Relaxed structures: P63/mcm Sc5Si3(0001) on C2/m TaAs2(100)

2 cells of Sc5Si3(0001) on 4 of TaAs2(100), with [11-20] along [001]; the film is strained by −0.2% and −1.3% in the plane and +0.4% along its normal. The learned potential PET-MAD placed the film on the substrate, for up to three pairs of terminations. DFT then relaxed up to 6 Å on each side of the interface, with the rest of the substrate held and the rest of the film rigid, and the same atoms of each slab alone.

The interface (48 As, 40 Sc, 24 Si and 24 Ta atoms), relaxed in r2SCAN+rVV10:
136
Lattice="0 7.7801 0 -13.6245 0 0 0 0 35.84" pbc="T T F"
As -13.62 5.865 6.975
As -10.214 5.865 6.975
As -6.808 5.865 6.975
As -3.402 5.865 6.975
As -11.917 2.579 7.261
As -8.511 2.579 7.261
As -5.105 2.579 7.261
As -1.698 2.579 7.261
Ta -11.918 7.695 7.565
Ta -8.512 7.695 7.565
Ta -5.106 7.695 7.565
Ta -1.7 7.695 7.565
Ta -13.623 3.839 8.886
Ta -10.216 3.839 8.886
Ta -6.81 3.839 8.886
Ta -3.404 3.839 8.886
As -13.621 1.185 9.091
As -10.215 1.185 9.091
As -6.809 1.185 9.091
As -3.403 1.185 9.091
As -11.918 5.897 9.482
As -8.512 5.897 9.482
As -5.106 5.897 9.482
As -1.7 5.897 9.482
As -11.919 3.361 10.957
As -8.512 3.361 10.957
As -5.106 3.361 10.957
As -1.7 3.361 10.957
As -13.621 0.305 11.395
As -10.215 0.305 11.395
As -6.809 0.305 11.395
As -3.403 0.305 11.395
Ta -13.622 5.419 11.505
Ta -10.216 5.419 11.505
Ta -6.81 5.419 11.505
Ta -3.404 5.419 11.505
Ta -11.925 1.538 13.015
Ta -8.505 1.534 13.02
Ta -1.702 1.517 13.049
Ta -5.106 1.518 13.051
As -11.897 6.662 13.074
As -8.533 6.652 13.092
As -5.092 6.615 13.172
As -1.715 6.614 13.171
As -10.213 3.576 13.462
As -6.797 3.576 13.527
As -0.012 3.576 13.522
As -3.404 3.561 13.554
As -10.22 1.024 15.11
As -13.567 1.074 15.092
As -6.862 1.071 15.101
As -3.402 1.062 15.121
As -12.038 5.7 15.245
As -8.431 5.705 15.286
Ta -11.832 3.133 15.53
Ta -8.598 3.133 15.538
As -4.996 5.745 15.479
As -1.821 5.74 15.477
Ta -5.125 3.092 15.669
Ta -1.675 3.091 15.665
Ta -6.766 6.934 16.901
Ta -0.034 6.931 16.873
Ta -10.268 5.604 17.031
Ta -3.4 7.039 17.18
As -13.371 4.126 17.329
As -7.041 4.12 17.323
As -3.391 3.992 17.492
As -5.235 1.149 17.628
As -1.562 1.15 17.627
As -10.212 3.132 17.805
As -11.787 7.068 18.547
As -8.707 7.078 18.508
Sc -12.7 1.806 18.669
Sc -7.73 1.8 18.661
Sc -5.292 5.167 18.822
Sc -1.497 5.186 18.83
Sc -11.979 4.647 20.138
Sc -8.454 4.643 20.095
Sc -5.072 0.672 20.309
Sc -1.73 0.67 20.308
Si -10.211 2.475 20.315
Si -3.402 6.349 20.367
Si -6.06 3.184 20.571
Si -0.744 3.185 20.574
Si -7.412 7.148 20.623
Sc -10.219 7.508 20.606
Sc -3.4 3.488 20.657
Si -13.022 7.156 20.701
Sc -12.424 1.784 21.794
Sc -7.992 1.768 21.787
Sc -5.626 5.513 21.834
Sc -1.188 5.502 21.843
Si -6.111 0.13 23.181
Si -0.683 0.129 23.17
Sc -10.21 3.752 23.23
Sc -3.399 7.581 23.228
Si -10.209 0.915 23.282
Sc -5.083 2.616 23.321
Sc -1.717 2.616 23.323
Si -12.907 4.046 23.285
Si -7.516 4.042 23.28
Si -3.404 4.736 23.338
Sc -11.863 6.531 23.301
Sc -8.555 6.531 23.292
Sc -12.481 1.7 24.753
Sc -7.944 1.697 24.753
Sc -5.669 5.59 24.753
Sc -1.132 5.587 24.753
Sc -5.071 0.739 26.173
Sc -1.724 0.736 26.176
Si -10.211 2.524 26.207
Si -6.073 3.226 26.194
Si -0.723 3.226 26.2
Sc -3.398 3.596 26.173
Sc -11.883 4.629 26.173
Sc -8.536 4.626 26.176
Si -3.399 6.414 26.207
Si -12.886 7.116 26.194
Si -7.535 7.116 26.2
Sc -10.21 7.486 26.173
Sc -7.933 1.7 27.75
Sc -1.121 5.59 27.75
Sc -12.491 1.698 27.75
Sc -5.678 5.588 27.75
Si -5.975 0.224 28.925
Si -0.82 0.227 28.933
Si -10.212 0.762 28.899
Si -12.787 4.114 28.925
Si -7.633 4.117 28.933
Si -3.399 4.652 28.899
Sc -5.178 2.719 28.964
Sc -1.618 2.72 28.968
Sc -10.211 3.567 28.957
Sc -11.99 6.609 28.964
Sc -8.43 6.611 28.968
Sc -3.399 7.457 28.957

The strained slab of P63/mcm Sc5Si3(0001) alone (40 Sc and 24 Si atoms), relaxed in r2SCAN+rVV10:
64
Lattice="0 7.7801 0 -13.6245 0 0 0 0 23.04" pbc="T T F"
Sc -12.481 1.645 6.479
Sc -7.954 1.644 6.479
Sc -5.669 5.532 6.479
Sc -1.142 5.53 6.479
Si -10.218 2.456 7.783
Si -6.09 3.175 7.781
Si -0.721 3.174 7.783
Si -3.405 6.346 7.781
Si -12.903 7.065 7.777
Si -7.532 7.065 7.779
Sc -5.134 0.654 8.132
Sc -1.677 0.654 8.133
Sc -3.405 3.596 8.125
Sc -11.947 4.545 8.132
Sc -8.489 4.545 8.132
Sc -10.218 7.486 8.124
Sc -12.486 1.64 9.356
Sc -7.95 1.641 9.356
Sc -5.674 5.532 9.356
Sc -1.137 5.533 9.356
Si -6.085 0.113 10.841
Si -0.727 0.112 10.842
Si -10.218 0.824 10.837
Si -12.897 4.003 10.84
Si -7.539 4.002 10.842
Si -3.406 4.714 10.837
Sc -5.069 2.596 10.883
Sc -1.743 2.596 10.882
Sc -10.218 3.648 10.885
Sc -11.881 6.486 10.883
Sc -8.555 6.486 10.883
Sc -3.405 7.538 10.886
Sc -12.488 1.643 12.317
Sc -7.95 1.639 12.318
Sc -5.676 5.533 12.317
Sc -1.138 5.529 12.318
Sc -5.077 0.682 13.738
Sc -1.73 0.678 13.74
Sc -3.404 3.538 13.738
Sc -11.889 4.572 13.738
Sc -8.542 4.569 13.74
Sc -10.216 7.428 13.738
Si -10.218 2.466 13.771
Si -6.08 3.169 13.759
Si -0.729 3.168 13.764
Si -3.406 6.356 13.771
Si -12.892 7.059 13.759
Si -7.541 7.058 13.764
Sc -12.497 1.64 15.315
Sc -7.939 1.642 15.314
Sc -5.685 5.53 15.315
Sc -1.127 5.532 15.314
Si -5.981 0.167 16.489
Si -0.827 0.169 16.498
Si -10.218 0.705 16.464
Sc -5.184 2.661 16.528
Sc -1.624 2.663 16.533
Sc -10.218 3.509 16.522
Si -12.793 4.057 16.489
Si -7.639 4.059 16.498
Si -3.406 4.595 16.464
Sc -11.996 6.551 16.528
Sc -8.437 6.553 16.533
Sc -3.406 7.399 16.522

The interface (48 As, 40 Sc, 24 Si and 24 Ta atoms), relaxed in r2SCAN+rVV10:
136
Lattice="0 7.7801 0 -13.6245 0 0 0 0 35.84" pbc="T T F"
As -13.62 5.865 6.51
As -10.214 5.865 6.51
As -6.808 5.865 6.51
As -3.402 5.865 6.51
As -11.917 2.579 6.795
As -8.511 2.579 6.795
As -5.105 2.579 6.795
As -1.698 2.579 6.795
Ta -11.918 7.695 7.099
Ta -8.512 7.695 7.099
Ta -5.106 7.695 7.099
Ta -1.7 7.695 7.099
Ta -13.623 3.839 8.421
Ta -10.216 3.839 8.421
Ta -6.81 3.839 8.421
Ta -3.404 3.839 8.421
As -13.621 1.185 8.625
As -10.215 1.185 8.625
As -6.809 1.185 8.625
As -3.403 1.185 8.625
As -11.918 5.897 9.016
As -8.512 5.897 9.016
As -5.106 5.897 9.016
As -1.7 5.897 9.016
As -11.919 3.361 10.491
As -8.512 3.361 10.491
As -5.106 3.361 10.491
As -1.7 3.361 10.491
As -13.621 0.305 10.929
As -10.215 0.305 10.929
As -6.809 0.305 10.929
As -3.403 0.305 10.929
Ta -13.622 5.419 11.04
Ta -10.216 5.419 11.04
Ta -6.81 5.419 11.04
Ta -3.404 5.419 11.04
Ta -11.919 1.534 12.547
Ta -8.506 1.498 12.55
Ta -5.102 1.521 12.524
Ta -1.701 1.541 12.539
As -11.923 6.636 12.698
As -8.506 6.603 12.72
As -5.106 6.623 12.679
As -1.696 6.644 12.681
As -10.209 3.588 13.045
As -6.836 3.561 13.023
As -3.411 3.586 13.039
As -13.62 3.599 13.057
As -10.222 1.044 14.603
As -6.79 0.973 14.58
As -3.387 1.07 14.583
As -0.007 1.068 14.597
As -5.107 5.725 14.974
As -11.947 5.791 15.01
As -1.71 5.806 15.018
Ta -11.902 3.121 15.115
Ta -8.502 3.098 15.079
Ta -5.2 3.062 15.054
Ta -1.694 3.133 15.123
As -8.484 5.751 15.053
Ta -3.503 7.059 16.529
Ta -10.197 7.018 16.607
Ta -0.022 7.033 16.628
As -3.631 4.053 16.695
Ta -6.63 6.832 16.749
As -10.238 4.42 16.792
As -8.21 0.989 16.853
As -13.521 4.138 16.876
As -11.989 1.157 17.018
As -6.927 4.116 16.987
As -1.699 1.233 17.086
As -5.038 1.325 17.167
Sc -1.953 5.189 18.003
Sc -9.877 2.256 18.055
Si -4.891 6.596 18.834
Sc -4.957 3.855 19.146
Si -9.05 7.41 19.067
Sc -6.651 1.086 19.306
Sc -3.216 1.073 19.314
Si -0.804 7.243 19.338
Si -7.719 3.597 19.514
Sc -13.254 4.83 19.548
Sc -10.098 4.953 19.486
Sc -11.745 7.758 19.453
Si -11.707 2.669 19.913
Si -2.224 3.58 20.017
Sc -7.083 6.023 20.562
Sc -0.467 1.788 20.697
Sc -2.895 6.047 20.72
Sc -9.333 1.775 20.839
Si -11.741 1.182 22.145
Si -9.015 4.315 22.139
Si -0.906 4.268 22.092
Sc -6.592 2.93 22.209
Sc -13.426 6.779 22.245
Si -7.578 0.396 22.318
Si -2.274 0.426 22.319
Sc -11.756 3.991 22.346
Si -4.982 5.076 22.255
Sc -10.091 6.778 22.302
Sc -4.931 0.112 22.35
Sc -3.353 2.906 22.353
Sc -9.483 1.946 23.721
Sc -0.4 1.948 23.721
Sc -7.213 5.838 23.721
Sc -2.671 5.836 23.721
Sc -6.604 0.988 25.128
Sc -3.27 0.993 25.133
Sc -4.944 3.837 25.135
Sc -13.416 4.878 25.128
Sc -10.082 4.883 25.133
Sc -11.757 7.727 25.135
Si -11.73 2.78 25.166
Si -7.621 3.451 25.162
Si -2.281 3.491 25.167
Si -4.918 6.67 25.166
Si -0.809 7.341 25.162
Si -9.094 7.381 25.167
Sc -0.402 1.944 26.551
Sc -7.214 5.834 26.551
Sc -9.478 1.95 26.747
Sc -2.666 5.84 26.747
Sc -4.907 0.012 27.872
Sc -6.651 2.889 27.875
Sc -3.252 2.949 27.879
Sc -11.72 3.902 27.872
Sc -13.463 6.779 27.875
Sc -10.064 6.839 27.879
Si -7.562 0.347 28.068
Si -2.222 0.493 28.083
Si -11.839 1.112 28.064
Si -0.75 4.237 28.068
Si -9.034 4.383 28.083
Si -5.027 5.002 28.064
Sc -0.394 1.94 29.419
Sc -7.206 5.83 29.419

The strained slab of P63/mcm Sc5Si3(0001) alone (40 Sc and 24 Si atoms), relaxed in r2SCAN+rVV10:
64
Lattice="0 7.7801 0 -13.6245 0 0 0 0 25.6" pbc="T T F"
Sc -9.504 1.965 7.077
Sc -2.693 5.855 7.077
Si -11.689 2.802 8.419
Si -7.652 3.42 8.385
Si -2.331 3.542 8.392
Si -4.877 6.692 8.42
Si -0.84 7.31 8.385
Si -9.143 7.433 8.391
Sc -11.794 0.027 8.639
Sc -6.667 0.946 8.632
Sc -3.211 0.997 8.644
Sc -4.982 3.917 8.64
Sc -13.479 4.836 8.632
Sc -10.023 4.887 8.644
Sc -0.413 1.957 9.77
Sc -7.225 5.847 9.77
Sc -9.487 1.959 9.949
Sc -2.674 5.849 9.949
Si -7.618 0.412 11.337
Si -2.262 0.448 11.342
Si -11.781 1.144 11.334
Si -9.074 4.338 11.342
Si -0.806 4.302 11.337
Si -4.969 5.034 11.334
Sc -4.945 0.07 11.366
Sc -6.619 2.914 11.371
Sc -3.287 2.922 11.376
Sc -11.757 3.96 11.367
Sc -13.431 6.804 11.371
Sc -10.1 6.812 11.376
Sc -9.492 1.96 12.807
Sc -0.409 1.962 12.807
Sc -2.68 5.85 12.807
Sc -7.222 5.852 12.807
Sc -6.613 1.002 14.215
Sc -3.279 1.006 14.22
Si -7.63 3.464 14.248
Sc -4.954 3.851 14.222
Sc -13.425 4.892 14.215
Sc -10.091 4.896 14.22
Si -0.818 7.355 14.248
Sc -11.766 7.741 14.222
Si -11.739 2.794 14.252
Si -2.291 3.504 14.253
Si -4.927 6.684 14.252
Si -9.103 7.394 14.253
Sc -0.411 1.958 15.637
Sc -7.223 5.848 15.637
Sc -9.487 1.963 15.834
Sc -2.675 5.853 15.834
Sc -4.917 0.026 16.958
Sc -6.66 2.903 16.961
Sc -3.261 2.963 16.965
Sc -11.729 3.916 16.958
Sc -13.473 6.793 16.961
Sc -10.073 6.853 16.965
Si -7.572 0.361 17.154
Si -2.231 0.507 17.169
Si -11.848 1.126 17.15
Si -0.759 4.251 17.154
Si -9.043 4.397 17.169
Si -5.036 5.016 17.15
Sc -0.403 1.954 18.505
Sc -7.215 5.844 18.505

The interface (48 As, 40 Sc, 24 Si and 24 Ta atoms), relaxed in r2SCAN+rVV10:
136
Lattice="0 7.7801 0 -13.6245 0 0 0 0 35.84" pbc="T T F"
As -13.62 5.865 6.737
As -10.214 5.865 6.737
As -6.808 5.865 6.737
As -3.402 5.865 6.737
As -11.917 2.579 7.023
As -8.511 2.579 7.023
As -5.105 2.579 7.023
As -1.698 2.579 7.023
Ta -11.918 7.695 7.327
Ta -8.512 7.695 7.327
Ta -5.106 7.695 7.327
Ta -1.7 7.695 7.327
Ta -13.623 3.839 8.648
Ta -10.216 3.839 8.648
Ta -6.81 3.839 8.648
Ta -3.404 3.839 8.648
As -13.621 1.185 8.853
As -10.215 1.185 8.853
As -6.809 1.185 8.853
As -3.403 1.185 8.853
As -11.918 5.897 9.244
As -8.512 5.897 9.244
As -5.106 5.897 9.244
As -1.7 5.897 9.244
As -11.919 3.361 10.719
As -8.512 3.361 10.719
As -5.106 3.361 10.719
As -1.7 3.361 10.719
As -13.621 0.305 11.157
As -10.215 0.305 11.157
As -6.809 0.305 11.157
As -3.403 0.305 11.157
Ta -13.622 5.419 11.268
Ta -10.216 5.419 11.268
Ta -6.81 5.419 11.268
Ta -3.404 5.419 11.268
Ta -11.921 1.53 12.771
Ta -8.51 1.53 12.771
Ta -5.104 1.532 12.773
Ta -1.703 1.533 12.774
As -11.91 6.628 12.902
As -8.522 6.629 12.902
As -5.11 6.63 12.906
As -1.698 6.631 12.905
As -10.216 3.569 13.279
As -6.796 3.584 13.286
As -3.404 3.59 13.295
As -0.011 3.584 13.287
As -10.216 1.04 14.83
As -6.779 1.041 14.807
As -0.029 1.04 14.807
As -3.404 1.062 14.82
As -11.917 5.731 15.168
As -8.512 5.734 15.168
As -5.103 5.767 15.195
As -1.698 5.765 15.192
Ta -11.948 3.075 15.348
Ta -8.484 3.075 15.349
Ta -5.087 3.118 15.362
Ta -1.721 3.118 15.366
Ta -13.565 6.917 16.748
Ta -10.216 6.925 16.791
Ta -6.865 6.918 16.751
Ta -3.396 6.994 16.767
As -10.216 4.238 16.903
As -13.611 4.218 17.099
As -6.819 4.219 17.091
As -5.181 1.085 17.229
As -1.622 1.089 17.233
As -3.408 4.214 17.152
As -11.953 1.126 17.277
As -8.481 1.127 17.278
Si -0.746 5.672 18.942
Si -3.411 0.897 18.956
Sc -5.166 3.105 18.997
Sc -1.658 3.107 18.997
Si -10.226 5.194 19.049
Si -6.106 5.659 18.96
Sc -10.223 2.276 19.061
Sc -3.422 5.726 19.39
Sc -11.895 7.186 19.369
Sc -8.551 7.183 19.369
Si -12.888 1.842 19.559
Si -7.561 1.842 19.559
Sc -5.659 0.14 20.273
Sc -1.167 0.142 20.273
Sc -12.437 4.286 20.396
Sc -8.026 4.28 20.408
Sc -3.415 2.225 21.73
Si -6.146 2.564 21.736
Si -0.683 2.565 21.734
Si -3.415 7.177 21.909
Sc -11.845 1.193 22.012
Sc -8.61 1.192 22.011
Si -10.229 3.36 21.96
Sc -5.111 5.069 21.961
Sc -1.72 5.07 21.957
Si -12.925 6.5 22.002
Si -7.529 6.5 22.005
Sc -10.227 6.129 22.079
Sc -5.653 0.297 23.348
Sc -1.178 0.297 23.348
Sc -12.54 4.109 23.378
Sc -7.916 4.107 23.38
Si -3.416 1.077 24.848
Si -12.901 1.775 24.846
Si -7.554 1.774 24.847
Sc -10.228 2.133 24.798
Sc -5.074 3.187 24.79
Sc -1.754 3.185 24.791
Si -10.228 4.967 24.848
Si -6.089 5.665 24.846
Si -0.742 5.665 24.847
Sc -3.416 6.023 24.798
Sc -11.887 7.077 24.79
Sc -8.567 7.075 24.791
Sc -5.69 0.249 26.301
Sc -1.142 0.25 26.301
Sc -12.502 4.139 26.301
Sc -7.954 4.14 26.301
Sc -11.894 1.201 27.577
Sc -8.562 1.199 27.572
Sc -3.417 2.243 27.562
Sc -5.082 5.091 27.577
Sc -1.749 5.089 27.572
Sc -10.229 6.133 27.562
Si -6.146 2.576 27.839
Si -0.682 2.575 27.843
Si -10.227 3.373 27.836
Si -12.958 6.466 27.839
Si -7.494 6.465 27.843
Si -3.415 7.263 27.836
Sc -5.686 0.242 29.193
Sc -1.145 0.233 29.192
Sc -12.499 4.132 29.193
Sc -7.957 4.123 29.192

The strained slab of P63/mcm Sc5Si3(0001) alone (40 Sc and 24 Si atoms), relaxed in r2SCAN+rVV10:
64
Lattice="0 7.7801 0 -13.6245 0 0 0 0 23.04" pbc="T T F"
Si -3.425 1.177 6.484
Si -12.838 1.754 6.474
Si -7.636 1.754 6.474
Sc -10.237 2.267 6.496
Sc -5.188 3.147 6.483
Sc -1.662 3.147 6.483
Si -10.237 5.067 6.484
Si -6.026 5.644 6.474
Si -0.824 5.644 6.473
Sc -3.425 6.157 6.495
Sc -12 7.037 6.483
Sc -8.474 7.037 6.483
Sc -5.699 0.268 7.669
Sc -1.151 0.267 7.669
Sc -12.511 4.158 7.669
Sc -7.963 4.157 7.668
Sc -3.425 2.278 9.246
Sc -10.237 6.168 9.246
Sc -11.893 1.218 9.254
Sc -8.581 1.218 9.255
Si -6.125 2.616 9.253
Si -0.724 2.616 9.253
Si -10.237 3.358 9.257
Sc -5.081 5.108 9.254
Sc -1.769 5.108 9.254
Si -12.938 6.506 9.254
Si -7.536 6.506 9.253
Si -3.425 7.248 9.257
Sc -5.693 0.269 10.714
Sc -1.157 0.269 10.714
Sc -12.505 4.159 10.714
Sc -7.969 4.159 10.714
Sc -10.237 2.152 12.14
Sc -5.084 3.207 12.132
Sc -1.764 3.204 12.133
Sc -3.425 6.042 12.14
Sc -11.896 7.097 12.132
Sc -8.576 7.094 12.133
Si -3.425 1.096 12.19
Si -12.911 1.794 12.188
Si -7.564 1.794 12.189
Si -10.238 4.986 12.19
Si -6.099 5.684 12.188
Si -0.751 5.684 12.189
Sc -5.699 0.268 13.643
Sc -1.151 0.269 13.643
Sc -12.511 4.158 13.643
Sc -7.963 4.159 13.643
Sc -11.904 1.22 14.919
Sc -8.571 1.218 14.914
Sc -3.426 2.262 14.905
Sc -5.091 5.11 14.919
Sc -1.759 5.108 14.914
Sc -10.238 6.152 14.905
Si -6.155 2.595 15.182
Si -0.692 2.595 15.185
Si -10.236 3.392 15.178
Si -12.968 6.486 15.182
Si -7.504 6.485 15.185
Si -3.424 7.282 15.178
Sc -5.696 0.261 16.535
Sc -1.154 0.252 16.535
Sc -7.966 4.142 16.535
Sc -12.508 4.151 16.535
